Relaxed structures from a DFT study of Rh on Si's site at the 30° Shockley partial in Si (Fd-3m)

They can include metastable forms and reference structures, such as a clean host or a free molecule. Learned potentials proposed many of the starting structures, and made any amorphous part.

The defect in the perfect supercell (RhSi575, charge -1), relaxed in r2SCAN:
576
Lattice="20.0042 -18.8602 0 20.0042 18.8602 0 0 0 15.3993" pbc="T T T"
Si 22.224 -15.719 -0.002
Si 22.233 -13.36 -0.001
Si 24.457 -12.571 0.001
Si 17.788 -10.216 -0.001
Si 24.467 -10.212 0
Si 20.012 -9.43 -0.001
Si 13.337 -7.072 -0.001
Si 20.015 -7.073 -0.001
Si 8.887 -6.287 -0.001
Si 15.562 -6.288 0
Si 8.887 -3.93 -0.001
Si 15.56 -3.931 0.001
Si 11.111 -3.145 0
Si 17.784 -3.147 0.001
Si 11.112 -0.789 0.002
Si 17.783 -0.79 0.003
Si 6.662 -0.003 0
Si 13.335 -0.004 0.004
Si 20.006 -0.002 0
Si 6.665 2.354 0.001
Si 13.336 2.352 0.007
Si 20.004 2.355 0.003
Si 8.887 3.136 0.004
Si 15.561 3.134 0.008
Si 22.226 3.143 -0.001
Si 8.892 5.491 0.006
Si 15.56 5.488 0.015
Si 22.224 5.501 0.002
Si 11.112 6.271 0.012
Si 17.78 6.282 0.008
Si 24.447 6.289 -0.001
Si 11.125 8.622 0.013
Si 17.776 8.639 0.009
Si 24.445 8.646 0.001
Si 19.998 9.428 0.005
Si 13.319 11.573 -0.002
Si 19.993 11.786 0.004
Si 26.667 11.79 -0.001
Si 15.502 12.525 0
Si 22.216 12.572 0.001
Si 13.381 9.285 0.091
Si 18.89 -15.72 1.92
Si 18.896 -13.361 1.922
Si 25.564 -13.361 1.927
Si 14.448 -12.573 1.92
Si 21.12 -12.574 1.923
Si 14.45 -10.216 1.922
Si 21.126 -10.216 1.923
Si 27.794 -10.217 1.928
Si 10.001 -9.428 1.922
Si 16.674 -9.431 1.923
Si 23.35 -9.429 1.923
Si 9.999 -7.071 1.924
Si 16.676 -7.074 1.924
Si 23.363 -7.072 1.917
Si 30.02 -7.077 1.923
Si 12.224 -6.287 1.925
Si 18.9 -6.289 1.924
Si 25.594 -6.288 1.909
Si 32.25 -6.336 1.895
Si 32.225 -3.968 1.858
Si 5.549 -3.928 1.923
Si 12.223 -3.93 1.926
Si 18.897 -3.932 1.925
Si 25.571 -3.93 1.916
Si 34.437 -3.161 1.9
Si 7.773 -3.145 1.924
Si 14.447 -3.147 1.926
Si 21.12 -3.145 1.923
Si 27.793 -3.145 1.907
Si 1.102 -0.791 1.919
Si 7.775 -0.788 1.925
Si 14.447 -0.79 1.929
Si 21.117 -0.787 1.925
Si 27.787 -0.787 1.914
Si 34.443 -0.799 1.907
Si 3.326 -0.003 1.922
Si 9.999 -0.005 1.928
Si 16.671 -0.006 1.929
Si 23.34 0 1.921
Si 30.009 -0.002 1.901
Si 36.665 -0.008 1.914
Si 16.671 2.35 1.935
Si 3.331 2.355 1.924
Si 10 2.351 1.93
Si 23.337 2.358 1.924
Si 30.006 2.357 1.912
Si 36.671 2.351 1.917
Si 5.554 3.141 1.926
Si 12.224 3.133 1.934
Si 18.892 3.14 1.93
Si 25.56 3.146 1.92
Si 32.228 3.144 1.915
Si 12.227 5.487 1.939
Si 18.891 5.497 1.933
Si 25.558 5.504 1.923
Si 32.229 5.502 1.919
Si 7.783 6.285 1.929
Si 21.112 6.286 1.928
Si 27.781 6.292 1.92
Si 21.11 8.644 1.93
Si 27.78 8.649 1.923
Si 10.012 9.424 1.93
Si 16.672 9.417 1.943
Si 23.332 9.431 1.926
Si 16.652 11.778 1.925
Si 23.33 11.789 1.926
Si 18.877 12.564 1.929
Si 25.553 12.576 1.924
Si 18.869 14.923 1.911
Si 21.096 15.711 1.918
Si 14.467 6.223 1.971
Si 14.481 8.557 2.002
Si 20.002 -16.506 3.846
Si 22.225 -15.718 3.849
Si 15.56 -13.362 3.845
Si 22.23 -13.361 3.85
Si 17.784 -12.575 3.847
Si 11.114 -10.214 3.846
Si 17.788 -10.217 3.848
Si 13.338 -9.43 3.847
Si 20.012 -9.432 3.848
Si 13.338 -7.073 3.849
Si 20.017 -7.074 3.846
Si 26.683 -7.073 3.847
Si 8.886 -6.286 3.849
Si 15.563 -6.289 3.85
Si 22.243 -6.289 3.843
Si 28.906 -6.292 3.845
Si 8.886 -3.929 3.849
Si 22.233 -3.931 3.846
Si 28.899 -3.934 3.833
Si 35.55 -3.937 3.833
Si 31.126 -3.165 3.796
Si 4.434 -3.144 3.847
Si 24.456 -3.146 3.841
Si 4.439 -0.787 3.848
Si 24.453 -0.787 3.843
Si 31.117 -0.8 3.822
Si 37.778 -0.791 3.841
Si 6.663 -0.002 3.85
Si 26.675 0.001 3.839
Si 33.337 -0.007 3.833
Si 26.672 2.359 3.843
Si 33.339 2.353 3.838
Si 22.225 3.144 3.849
Si 28.895 3.147 3.836
Si 35.561 3.14 3.842
Si 28.894 5.505 3.842
Si 24.445 6.29 3.848
Si 31.117 6.289 3.843
Si 26.666 9.437 3.846
Si 26.664 11.793 3.849
Si 22.214 14.93 3.844
Si 17.769 15.71 3.841
Si 19.997 18.857 3.845
Si 24.453 -12.574 3.851
Si 24.457 -10.216 3.851
Si 26.68 -9.431 3.852
Si 15.56 -3.932 3.851
Si 11.111 -3.146 3.851
Si 17.784 -3.147 3.851
Si 11.111 -0.789 3.853
Si 17.783 -0.79 3.854
Si 13.335 -0.006 3.855
Si 20.005 -0.002 3.85
Si 13.336 2.349 3.86
Si 6.666 2.356 3.851
Si 20.003 2.356 3.854
Si 8.89 3.141 3.854
Si 15.567 3.114 3.874
Si 8.893 5.499 3.855
Si 15.571 5.461 3.89
Si 22.223 5.502 3.853
Si 11.116 6.283 3.86
Si 17.782 6.28 3.863
Si 11.116 8.64 3.861
Si 17.783 8.639 3.866
Si 24.444 8.648 3.851
Si 13.341 9.419 3.876
Si 20.003 9.428 3.86
Si 13.331 11.78 3.858
Si 19.994 11.786 3.855
Si 15.552 12.564 3.855
Si 22.216 12.572 3.852
Si 32.223 -3.933 5.742
Si 30.009 -0.003 5.748
Si 18.891 -15.718 5.771
Si 18.895 -13.36 5.772
Si 25.564 -13.359 5.777
Si 14.449 -12.574 5.77
Si 21.119 -12.574 5.774
Si 14.451 -10.216 5.772
Si 21.123 -10.216 5.775
Si 27.79 -10.215 5.78
Si 10.001 -9.427 5.771
Si 16.676 -9.431 5.773
Si 23.346 -9.43 5.776
Si 10 -7.071 5.773
Si 16.678 -7.074 5.774
Si 23.347 -7.072 5.773
Si 30.01 -7.071 5.778
Si 12.225 -6.287 5.774
Si 18.904 -6.29 5.773
Si 25.57 -6.287 5.772
Si 32.233 -6.292 5.793
Si 5.548 -3.928 5.773
Si 12.224 -3.931 5.775
Si 18.897 -3.934 5.774
Si 25.566 -3.93 5.766
Si 7.773 -3.144 5.774
Si 14.448 -3.147 5.777
Si 21.119 -3.147 5.771
Si 27.789 -3.144 5.76
Si 34.446 -3.148 5.761
Si 1.105 -0.787 5.771
Si 7.776 -0.786 5.775
Si 14.448 -0.791 5.78
Si 21.117 -0.789 5.773
Si 27.785 -0.786 5.763
Si 34.446 -0.789 5.762
Si 3.328 -0.001 5.773
Si 9.999 -0.001 5.777
Si 16.674 -0.013 5.786
Si 23.339 -0.001 5.768
Si 36.669 -0.003 5.766
Si 16.675 2.341 5.796
Si 3.333 2.357 5.774
Si 10.001 2.356 5.779
Si 23.337 2.358 5.772
Si 30.005 2.358 5.758
Si 36.672 2.355 5.768
Si 5.556 3.143 5.776
Si 12.225 3.141 5.783
Si 18.893 3.14 5.782
Si 25.558 3.147 5.767
Si 32.228 3.144 5.763
Si 12.225 5.499 5.788
Si 18.892 5.499 5.787
Si 25.558 5.505 5.771
Si 32.23 5.502 5.767
Si 7.783 6.287 5.78
Si 14.448 6.284 5.796
Si 21.114 6.287 5.781
Si 27.778 6.3 5.762
Si 14.442 8.645 5.808
Si 21.112 8.645 5.785
Si 27.779 8.654 5.768
Si 10.008 9.431 5.786
Si 16.665 9.429 5.788
Si 23.333 9.432 5.778
Si 16.658 11.787 5.787
Si 23.326 11.789 5.779
Si 18.881 12.571 5.782
Si 25.551 12.575 5.776
Si 18.882 14.929 5.769
Si 21.105 15.715 5.771
Si 20.003 -16.503 7.697
Si 22.226 -15.716 7.699
Si 15.561 -13.358 7.695
Si 22.231 -13.359 7.7
Si 17.785 -12.573 7.698
Si 24.454 -12.572 7.702
Si 11.114 -10.212 7.695
Si 17.788 -10.216 7.699
Si 24.459 -10.214 7.702
Si 13.338 -9.429 7.696
Si 20.013 -9.431 7.701
Si 26.682 -9.427 7.707
Si 13.339 -7.072 7.698
Si 20.015 -7.074 7.701
Si 26.682 -7.069 7.7
Si 8.887 -6.286 7.699
Si 15.564 -6.289 7.699
Si 22.24 -6.288 7.702
Si 28.903 -6.284 7.703
Si 8.887 -3.928 7.699
Si 15.561 -3.933 7.701
Si 22.23 -3.931 7.696
Si 28.895 -3.926 7.688
Si 35.552 -3.928 7.693
Si 17.786 -3.152 7.702
Si 4.437 -3.143 7.699
Si 11.111 -3.144 7.7
Si 24.45 -3.144 7.69
Si 31.118 -3.139 7.666
Si 4.441 -0.786 7.699
Si 11.112 -0.787 7.702
Si 17.786 -0.797 7.706
Si 24.449 -0.785 7.692
Si 31.113 -0.778 7.677
Si 37.78 -0.787 7.694
Si 6.664 0 7.7
Si 13.336 -0.002 7.704
Si 20.007 -0.004 7.7
Si 26.67 0.005 7.686
Si 33.337 0.002 7.686
Si 40.003 -0.001 7.696
Si 6.668 2.358 7.702
Si 13.336 2.355 7.708
Si 20.006 2.354 7.704
Si 26.67 2.363 7.689
Si 33.339 2.36 7.689
Si 8.891 3.145 7.704
Si 15.558 3.145 7.713
Si 22.228 3.142 7.699
Si 35.562 3.144 7.693
Si 28.886 3.169 7.67
Si 8.894 5.503 7.707
Si 15.553 5.506 7.724
Si 22.227 5.5 7.703
Si 28.889 5.52 7.683
Si 11.116 6.291 7.712
Si 17.777 6.289 7.711
Si 24.448 6.289 7.698
Si 31.117 6.292 7.691
Si 17.77 8.648 7.717
Si 24.447 8.647 7.701
Si 11.114 8.65 7.718
Si 13.335 9.44 7.735
Si 19.994 9.431 7.709
Si 26.669 9.434 7.697
Si 13.322 11.8 7.746
Si 19.982 11.789 7.714
Si 26.667 11.791 7.699
Si 15.546 12.573 7.715
Si 22.21 12.573 7.706
Si 22.217 14.931 7.698
Si 17.772 15.715 7.695
Si 18.893 -15.715 9.621
Si 18.898 -13.358 9.623
Si 25.567 -13.356 9.628
Si 14.45 -12.57 9.62
Si 21.122 -12.571 9.625
Si 14.451 -10.213 9.622
Si 21.127 -10.214 9.626
Si 27.797 -10.208 9.633
Si 10.002 -9.428 9.621
Si 16.675 -9.43 9.624
Si 23.352 -9.427 9.63
Si 10.001 -7.071 9.623
Si 16.677 -7.073 9.625
Si 23.36 -7.069 9.629
Si 30.014 -7.054 9.634
Si 12.225 -6.288 9.623
Si 18.901 -6.291 9.626
Si 25.587 -6.284 9.634
Si 5.55 -3.928 9.624
Si 12.224 -3.931 9.624
Si 18.899 -3.935 9.626
Si 25.561 -3.926 9.614
Si 32.214 -3.912 9.599
Si 7.774 -3.143 9.624
Si 14.448 -3.147 9.625
Si 21.12 -3.146 9.623
Si 27.778 -3.136 9.609
Si 34.441 -3.14 9.616
Si 1.105 -0.787 9.622
Si 7.777 -0.785 9.625
Si 14.448 -0.79 9.627
Si 21.119 -0.788 9.624
Si 27.78 -0.776 9.609
Si 34.447 -0.783 9.613
Si 3.329 0 9.623
Si 10 0 9.627
Si 16.672 -0.006 9.627
Si 23.341 -0.001 9.62
Si 36.67 0.002 9.618
Si 29.985 0.059 9.572
Si 3.334 2.358 9.624
Si 10.002 2.358 9.63
Si 16.671 2.351 9.631
Si 23.339 2.357 9.623
Si 29.992 2.4 9.591
Si 36.674 2.359 9.619
Si 5.557 3.146 9.627
Si 12.225 3.145 9.632
Si 18.893 3.141 9.628
Si 25.561 3.146 9.618
Si 32.227 3.152 9.612
Si 12.225 5.503 9.638
Si 18.891 5.499 9.632
Si 25.56 5.504 9.622
Si 32.23 5.508 9.617
Si 7.785 6.293 9.632
Si 14.442 6.304 9.65
Si 21.113 6.286 9.627
Si 27.782 6.292 9.617
Si 21.11 8.644 9.63
Si 27.782 8.648 9.622
Si 10.014 9.443 9.646
Si 16.655 9.436 9.644
Si 23.333 9.431 9.626
Si 23.33 11.789 9.626
Si 18.86 12.573 9.642
Si 25.554 12.575 9.624
Si 18.88 14.931 9.624
Si 21.104 15.715 9.623
Si 32.233 -6.272 9.699
Si 14.428 8.67 9.677
Si 16.625 11.794 9.66
Si 31.067 -3.009 11.445
Si 20.005 -16.501 11.547
Si 22.228 -15.714 11.549
Si 15.563 -13.354 11.545
Si 17.786 -12.571 11.548
Si 11.114 -10.213 11.546
Si 17.789 -10.214 11.549
Si 13.338 -9.429 11.547
Si 13.338 -7.072 11.549
Si 8.887 -6.287 11.548
Si 15.562 -6.288 11.549
Si 8.887 -3.929 11.549
Si 22.233 -3.929 11.548
Si 28.896 -3.912 11.526
Si 35.547 -3.926 11.547
Si 4.437 -3.143 11.549
Si 11.111 -3.145 11.55
Si 24.455 -3.143 11.544
Si 4.441 -0.786 11.549
Si 24.452 -0.785 11.545
Si 37.779 -0.786 11.544
Si 31.089 -0.688 11.489
Si 20.006 -0.002 11.55
Si 26.673 0.004 11.54
Si 33.336 0.015 11.534
Si 40.002 0 11.546
Si 26.672 2.362 11.543
Si 33.342 2.369 11.538
Si 22.227 3.143 11.549
Si 28.893 3.153 11.537
Si 35.564 3.151 11.543
Si 28.893 5.508 11.543
Si 24.448 6.288 11.548
Si 31.118 6.29 11.544
Si 24.446 8.646 11.55
Si 26.669 9.433 11.547
Si 26.667 11.79 11.548
Si 22.217 14.93 11.548
Si 17.765 15.716 11.545
Si 22.235 -13.355 11.55
Si 24.459 -12.566 11.553
Si 24.471 -10.207 11.555
Si 20.013 -9.43 11.55
Si 26.697 -9.416 11.561
Si 20.016 -7.073 11.551
Si 26.723 -7.057 11.56
Si 22.24 -6.287 11.55
Si 28.964 -6.273 11.59
Si 15.561 -3.931 11.55
Si 17.785 -3.147 11.55
Si 11.112 -0.788 11.551
Si 17.784 -0.79 11.552
Si 6.664 0 11.55
Si 13.336 -0.004 11.552
Si 6.668 2.358 11.552
Si 13.336 2.353 11.555
Si 20.005 2.355 11.552
Si 8.891 3.146 11.554
Si 15.56 3.135 11.555
Si 8.897 5.504 11.557
Si 15.559 5.491 11.56
Si 22.225 5.501 11.551
Si 11.117 6.292 11.561
Si 17.779 6.285 11.557
Si 11.124 8.649 11.573
Si 17.774 8.643 11.561
Si 19.997 9.429 11.555
Si 13.321 9.494 11.609
Si 19.991 11.787 11.556
Si 15.489 12.579 11.595
Si 22.215 12.573 11.55
Si 13.212 11.872 11.744
Si 32.132 -3.879 13.279
Si 34.39 -3.152 13.441
Si 18.891 -15.716 13.471
Si 18.897 -13.358 13.473
Si 25.575 -13.35 13.477
Si 14.449 -12.571 13.471
Si 21.121 -12.572 13.474
Si 14.451 -10.215 13.472
Si 21.127 -10.215 13.475
Si 27.828 -10.191 13.482
Si 10.001 -9.429 13.472
Si 16.675 -9.43 13.473
Si 23.35 -9.428 13.476
Si 30.057 -9.373 13.494
Si 10 -7.071 13.473
Si 16.676 -7.073 13.474
Si 23.358 -7.07 13.474
Si 30.235 -7 13.471
Si 12.224 -6.287 13.474
Si 18.9 -6.289 13.475
Si 25.585 -6.285 13.472
Si 5.55 -3.929 13.473
Si 12.224 -3.93 13.475
Si 18.897 -3.931 13.475
Si 25.571 -3.927 13.468
Si 7.774 -3.145 13.474
Si 14.448 -3.146 13.475
Si 21.12 -3.145 13.473
Si 27.792 -3.14 13.461
Si 1.105 -0.788 13.471
Si 7.776 -0.787 13.475
Si 14.448 -0.789 13.477
Si 21.118 -0.787 13.474
Si 27.785 -0.782 13.464
Si 34.44 -0.791 13.459
Si 3.328 0.001 13.473
Si 9.999 -0.003 13.476
Si 16.672 -0.006 13.477
Si 23.34 0 13.471
Si 30.003 0.015 13.457
Si 36.662 0 13.465
Si 3.336 2.36 13.473
Si 10.001 2.354 13.478
Si 16.671 2.351 13.48
Si 23.338 2.358 13.473
Si 30.002 2.368 13.466
Si 36.673 2.358 13.467
Si 5.559 3.149 13.476
Si 12.225 3.139 13.48
Si 18.893 3.14 13.478
Si 25.56 3.146 13.47
Si 32.228 3.147 13.465
Si 12.226 5.495 13.484
Si 18.891 5.498 13.481
Si 25.559 5.503 13.472
Si 32.229 5.504 13.469
Si 7.796 6.304 13.481
Si 14.452 6.274 13.484
Si 21.113 6.286 13.477
Si 27.781 6.292 13.47
Si 14.444 8.625 13.497
Si 21.11 8.644 13.479
Si 27.781 8.648 13.472
Si 16.661 9.425 13.486
Si 23.333 9.43 13.475
Si 16.652 11.784 13.486
Si 23.33 11.788 13.475
Si 18.875 12.568 13.479
Si 25.553 12.574 13.473
Si 18.877 14.926 13.469
Si 21.101 15.714 13.472
Rh 32.341 -6.128 13.676
Si 31.13 -3.161 15.318
Si 20 -16.509 15.395
Si 15.561 -13.36 15.395
Si 17.784 -12.573 15.397
Si 11.113 -10.214 15.397
Si 13.337 -9.429 15.397
Si 26.693 -9.425 15.398
Si 26.726 -7.067 15.381
Si 22.24 -6.287 15.397
Si 28.97 -6.285 15.366
Si 35.51 -3.967 15.363
Si 22.233 -3.929 15.397
Si 28.908 -3.928 15.384
Si 4.435 -3.145 15.397
Si 24.456 -3.144 15.393
Si 4.439 -0.788 15.397
Si 24.452 -0.786 15.395
Si 31.118 -0.797 15.374
Si 37.768 -0.802 15.388
Si 26.674 0.002 15.391
Si 33.335 -0.001 15.383
Si 39.993 -0.009 15.394
Si 26.672 2.36 15.394
Si 33.338 2.357 15.389
Si 35.561 3.143 15.392
Si 28.893 3.152 15.391
Si 28.893 5.508 15.395
Si 31.117 6.29 15.394
Si 26.668 9.433 15.397
Si 22.216 14.929 15.396
Si 17.737 15.694 15.383
